Relaxed structures: Fm-3m Li2Se(110) on Pnma CaTiO3(100)

3 cells of Li2Se(110) on 2 of CaTiO3(100), with [1-1-2] along [010]; the film is strained by +4.5% and +4.0% in the plane and −1.6% along its normal. The learned potential PET-MAD placed the film on the substrate, for up to three pairs of terminations. DFT then relaxed up to 6 Å on each side of the interface, with the rest of the substrate held and the rest of the film rigid, and the same atoms of each slab alone.

The interface (28 Ca, 54 Li, 84 O, 27 Se and 28 Ti atoms), relaxed in r2SCAN+rVV10:
221
Lattice="0 7.62 0 -10.725 0 0 0 0 50.4" pbc="T T F"
O -7.066 0.098 7.032
O -1.703 0.098 7.032
O -7.066 3.716 7.028
O -1.704 3.716 7.028
O -10.36 1.906 7.684
O -4.997 1.906 7.684
Ca -8.032 5.717 7.787
Ca -2.67 5.717 7.787
O -5.432 5.716 7.909
O -0.069 5.716 7.909
Ti -5.592 0.077 7.981
Ti -0.229 0.077 7.981
Ti -5.592 3.736 7.979
Ti -0.23 3.736 7.979
Ca -8.136 1.908 8.104
Ca -2.773 1.908 8.104
O -9.077 4.031 9.05
O -3.715 4.031 9.05
O -9.077 7.401 9.05
O -3.715 7.401 9.05
O -6.397 0.264 9.602
O -1.035 0.264 9.602
O -6.396 3.547 9.603
O -1.033 3.547 9.603
Ca -10.694 5.715 10.436
Ca -5.332 5.715 10.436
O -8.434 1.906 10.578
O -3.071 1.906 10.578
Ti -8.12 3.816 10.64
Ti -2.758 3.816 10.64
Ti -8.121 7.617 10.64
Ti -2.758 7.617 10.64
O -7.649 5.715 10.736
O -2.286 5.715 10.736
Ca -5.449 1.905 10.963
Ca -0.086 1.905 10.963
O -9.606 4.124 11.806
O -4.244 4.124 11.806
O -9.606 7.306 11.807
O -4.244 7.306 11.807
O -6.922 0.304 12.251
O -1.559 0.304 12.251
O -6.922 3.506 12.251
O -1.559 3.506 12.251
Ca -8.088 5.715 13.169
Ca -2.725 5.715 13.169
O -10.317 1.905 13.294
O -4.954 1.905 13.294
Ti -5.363 0 13.393
Ti 0 0 13.393
Ti -5.363 3.81 13.393
Ti 0 3.81 13.393
O -5.771 5.715 13.492
O -0.408 5.715 13.492
Ca -8 1.905 13.618
Ca -2.637 1.905 13.618
O -9.166 4.114 14.536
O -3.803 4.114 14.536
O -9.166 7.316 14.536
O -3.803 7.316 14.536
O -6.485 0.304 14.973
O -1.122 0.304 14.973
O -6.485 3.506 14.973
O -1.122 3.506 14.973
Ca -10.681 5.715 15.891
Ca -5.319 5.715 15.891
O -8.452 1.905 16.016
O -3.089 1.905 16.016
Ti -8.044 0 16.116
Ti -2.681 0 16.116
Ti -8.044 3.81 16.116
Ti -2.681 3.81 16.116
O -7.636 5.715 16.215
O -2.273 5.715 16.215
Ca -5.406 1.905 16.34
Ca -0.044 1.905 16.34
O -9.603 4.114 17.258
O -4.24 4.114 17.258
O -9.603 7.316 17.258
O -4.24 7.316 17.258
O -6.922 0.304 17.695
O -1.559 0.304 17.695
O -6.922 3.506 17.695
O -1.559 3.506 17.695
Ca -8.088 5.715 18.613
Ca -2.725 5.715 18.613
O -10.317 1.905 18.738
O -4.954 1.905 18.738
Ti -5.363 0 18.837
Ti 0 0 18.837
Ti -5.363 3.81 18.837
Ti 0 3.81 18.837
O -5.771 5.715 18.937
O -0.408 5.715 18.937
Ca -8 1.905 19.062
Ca -2.637 1.905 19.062
O -3.844 4.037 19.99
O -9.211 4.052 19.977
O -9.184 7.373 19.959
O -3.834 7.397 19.99
O -6.492 0.325 20.41
O -1.131 0.335 20.441
O -6.513 3.474 20.4
O -1.138 3.494 20.416
Ca -10.671 5.661 21.257
Ca -5.305 5.713 21.264
O -2.304 5.723 21.433
O -7.667 5.71 21.453
Ti -7.966 7.582 21.544
O -8.373 1.886 21.623
Ca -5.291 1.911 21.613
Ti -7.992 3.838 21.611
Ti -2.577 3.852 21.621
Ti -2.626 7.569 21.604
O -2.979 1.907 21.684
Ca -10.668 1.968 21.663
O -9.667 7.21 22.611
O -9.656 4.121 22.667
O -4.269 4.194 22.661
O -4.334 7.288 22.656
O -7.033 0.031 23.169
O -6.977 3.777 23.159
O -1.609 3.778 23.193
O -1.682 7.61 23.257
O -5.403 1.929 23.944
O -10.598 1.864 23.992
Ti -10.585 7.527 24.122
Ca -7.991 1.841 24.225
Ca -2.539 1.927 24.218
Ti -5.171 3.841 24.187
Ca -7.937 5.772 24.165
Ti -5.219 0.043 24.261
Ti -10.462 3.854 24.395
Ca -2.712 5.712 24.406
O -5.648 5.678 24.742
O -0.384 5.653 24.76
O -8.818 3.886 25.141
O -3.733 0.228 25.19
O -3.753 3.603 25.24
O -9.241 7.522 25.258
Li -5.646 5.818 26.74
Se -6.718 0.737 26.779
Li -0.687 5.611 26.848
Se -0.371 3.015 26.899
Li -8.475 3.471 26.912
Li -4.099 0.517 27.04
Li -9.427 0.594 26.957
Li -2.938 3.452 26.987
Se -3.179 5.826 27.37
Se -7.045 4.504 28.814
Li -6.041 2.024 28.868
Li -7.751 7.009 28.883
Li -0.864 1.89 29.037
Se -10.472 7.022 28.963
Se -3.459 1.98 29.079
Li -9.764 4.563 29.095
Li -4.292 4.512 29.152
Li -2.415 7.12 29.221
Li -9.618 0.674 31.045
Se -6.994 0.699 31.025
Li -7.879 3.215 31.02
Li -4.371 0.693 31.094
Se -10.567 3.213 31.067
Li -2.522 3.259 31.108
Li -0.74 5.741 31.109
Li -6.124 5.803 31.067
Se -3.433 5.786 31.177
Li -6.1 1.967 33.153
Se -3.422 1.962 33.154
Li -0.744 1.957 33.153
Li -9.675 4.508 33.153
Se -6.997 4.502 33.154
Li -4.319 4.497 33.153
Se -10.572 7.042 33.154
Li -7.894 7.037 33.153
Li -2.525 7.047 33.153
Li -9.675 0.697 35.224
Se -6.997 0.692 35.225
Li -4.319 0.687 35.225
Se -10.572 3.232 35.225
Li -7.894 3.227 35.225
Li -2.525 3.237 35.224
Li -6.1 5.777 35.224
Se -3.422 5.772 35.225
Li -0.744 5.767 35.225
Li -6.1 1.967 37.296
Se -3.422 1.962 37.297
Li -0.744 1.957 37.296
Li -9.675 4.508 37.296
Se -6.997 4.502 37.297
Li -4.319 4.497 37.296
Se -10.572 7.042 37.297
Li -7.894 7.037 37.296
Li -2.525 7.047 37.296
Se -6.997 0.691 39.334
Se -10.572 3.231 39.334
Se -3.422 5.771 39.334
Li -9.666 0.706 39.356
Li -4.326 0.679 39.355
Li -7.902 3.219 39.355
Li -2.516 3.246 39.356
Li -6.091 5.786 39.356
Li -0.751 5.759 39.355
Li -6.106 1.96 41.408
Li -0.744 1.959 41.406
Li -9.681 4.5 41.408
Li -4.319 4.499 41.406
Li -7.894 7.039 41.406
Li -2.531 7.04 41.408
Se -3.422 1.959 41.462
Se -6.997 4.499 41.462
Se -10.572 7.039 41.462
Li -4.449 0.503 43.309
Li -9.555 0.872 43.315
Li -8.024 3.043 43.309
Li -2.405 3.412 43.315
Li -0.874 5.582 43.309
Li -5.98 5.952 43.315
Se -6.999 0.688 43.414
Se -10.574 3.228 43.414
Se -3.424 5.768 43.414

The strained slab of Fm-3m Li2Se(110) alone (54 Li and 27 Se atoms), relaxed in r2SCAN+rVV10:
81
Lattice="0 7.62 0 -10.725 0 0 0 0 30.24" pbc="T T F"
Se -7.016 0.679 6.93
Se -10.588 3.218 6.931
Se -3.438 5.758 6.934
Li -4.463 0.494 7.034
Li -9.572 0.862 7.027
Li -8.035 3.034 7.037
Li -2.421 3.402 7.03
Li -0.886 5.573 7.039
Li -5.995 5.942 7.031
Se -3.438 1.95 8.882
Li -0.76 1.947 8.934
Li -6.114 1.954 8.933
Li -9.689 4.493 8.936
Se -7.012 4.49 8.882
Li -4.336 4.486 8.94
Se -10.589 7.029 8.883
Li -7.909 7.029 8.939
Li -2.542 7.035 8.936
Li -9.685 0.701 10.99
Se -7.01 0.68 11.013
Li -4.345 0.665 10.995
Se -10.583 3.218 11.013
Li -7.918 3.205 10.993
Li -2.533 3.237 10.99
Li -0.765 5.742 10.993
Li -6.103 5.778 10.991
Se -3.435 5.759 11.014
Li -0.758 1.946 13.049
Li -6.114 1.957 13.049
Se -3.436 1.952 13.05
Li -9.689 4.497 13.049
Se -7.011 4.492 13.05
Li -4.333 4.486 13.049
Se -10.586 7.032 13.05
Li -7.908 7.026 13.049
Li -2.539 7.037 13.049
Li -9.689 0.687 15.121
Se -7.011 0.681 15.121
Li -4.333 0.676 15.121
Se -10.586 3.221 15.121
Li -7.908 3.216 15.121
Li -2.539 3.227 15.121
Li -6.114 5.767 15.121
Se -3.436 5.761 15.121
Li -0.758 5.756 15.121
Li -0.758 1.946 17.192
Li -6.114 1.957 17.192
Se -3.436 1.952 17.193
Li -9.689 4.497 17.192
Se -7.011 4.492 17.193
Li -4.333 4.486 17.192
Se -10.586 7.032 17.193
Li -7.908 7.026 17.192
Li -2.539 7.037 17.192
Se -7.011 0.68 19.23
Se -10.586 3.22 19.23
Se -3.436 5.76 19.23
Li -9.68 0.695 19.252
Li -4.34 0.668 19.251
Li -7.915 3.208 19.251
Li -2.53 3.235 19.252
Li -0.765 5.748 19.251
Li -6.104 5.775 19.252
Li -6.12 1.949 21.305
Li -0.758 1.948 21.303
Li -9.695 4.489 21.305
Li -4.333 4.488 21.303
Li -7.908 7.028 21.303
Li -2.545 7.029 21.305
Se -3.436 1.948 21.358
Se -7.011 4.488 21.358
Se -10.586 7.028 21.358
Li -4.463 0.492 23.205
Li -9.569 0.861 23.211
Li -8.038 3.032 23.205
Li -2.419 3.401 23.211
Li -0.887 5.572 23.205
Li -5.994 5.941 23.211
Se -7.013 0.677 23.31
Se -10.588 3.217 23.31
Se -3.438 5.757 23.31
